Relaxed structures: Fm-3m Co(110) on Fd-3m C(110)

1 cell of Co(110) on 1 of C(110), with [1-10] along [1-10]; the film is strained by +1.6% and +1.6% in the plane and −1.8% along its normal. The learned potential PET-MAD placed the film on the substrate, for up to three pairs of terminations. DFT then relaxed up to 6 Å on each side of the interface, with the rest of the substrate held and the rest of the film rigid, and the same atoms of each slab alone.

The interface (C22Co10H2), relaxed in r2SCAN+rVV10:
34
Lattice="2.5165 0 0 0 3.5588 0 0 0 40.32" pbc="T T F"
H 2.515 1.197 7.29
H 1.258 3.25 7.29
C 2.516 1.797 8.201
C 1.258 2.65 8.202
C 1.258 0.003 9.43
C 2.516 0.886 9.43
C 0 1.778 10.686
C 1.258 2.669 10.686
C 1.258 0 11.94
C 0 0.89 11.94
C 0 1.779 13.198
C 1.258 2.669 13.198
C 1.258 0 14.457
C 0 0.89 14.457
C 0 1.779 15.715
C 1.258 2.669 15.715
C 1.258 0 16.973
C 0 0.89 16.973
C 2.516 1.785 18.23
C 1.258 2.67 18.228
C 1.257 0.011 19.488
C 2.515 0.887 19.488
C 1.257 2.659 20.728
C 2.515 1.801 20.751
Co 2.51 0.289 22.157
Co 1.247 2.062 23.333
Co 2.502 0.296 24.55
Co 1.243 2.085 25.75
Co 2.501 0.308 26.991
Co 1.242 2.089 28.223
Co 2.5 0.31 29.439
Co 1.242 2.089 30.655
Co 2.5 0.31 31.871
Co 1.242 2.089 33.088

The slab of Fd-3m C(110) alone (C22H2), relaxed in r2SCAN+rVV10:
24
Lattice="2.5165 0 0 0 3.5588 0 0 0 26.88" pbc="T T F"
H 2.515 1.197 6.795
H 1.258 3.25 6.795
C 2.516 1.797 7.706
C 1.258 2.65 7.706
C 1.258 0.003 8.934
C 2.516 0.886 8.935
C 0 1.778 10.191
C 1.258 2.669 10.19
C 1.258 0 11.445
C 0 0.89 11.445
C 0 1.779 12.703
C 1.258 2.669 12.703
C 1.258 0 13.961
C 0 0.89 13.961
C 0 1.779 15.22
C 1.258 2.669 15.22
C 1.258 0 16.478
C 0 0.89 16.478
C 0 1.782 17.732
C 1.258 2.666 17.732
C 1.258 0.036 19.024
C 0 0.855 19.024
C 0 1.885 20.082
C 1.258 2.562 20.078

The strained slab of Fm-3m Co(110) alone (Co10), relaxed in r2SCAN+rVV10:
10
Lattice="2.5165 0 0 0 3.5588 0 0 0 24" pbc="T T F"
Co 2.499 0.317 6.642
Co 1.242 2.097 7.671
Co 2.5 0.318 8.932
Co 1.242 2.097 10.139
Co 2.5 0.318 11.379
Co 1.242 2.097 12.608
Co 2.5 0.318 13.824
Co 1.242 2.097 15.041
Co 2.5 0.318 16.257
Co 1.242 2.097 17.473
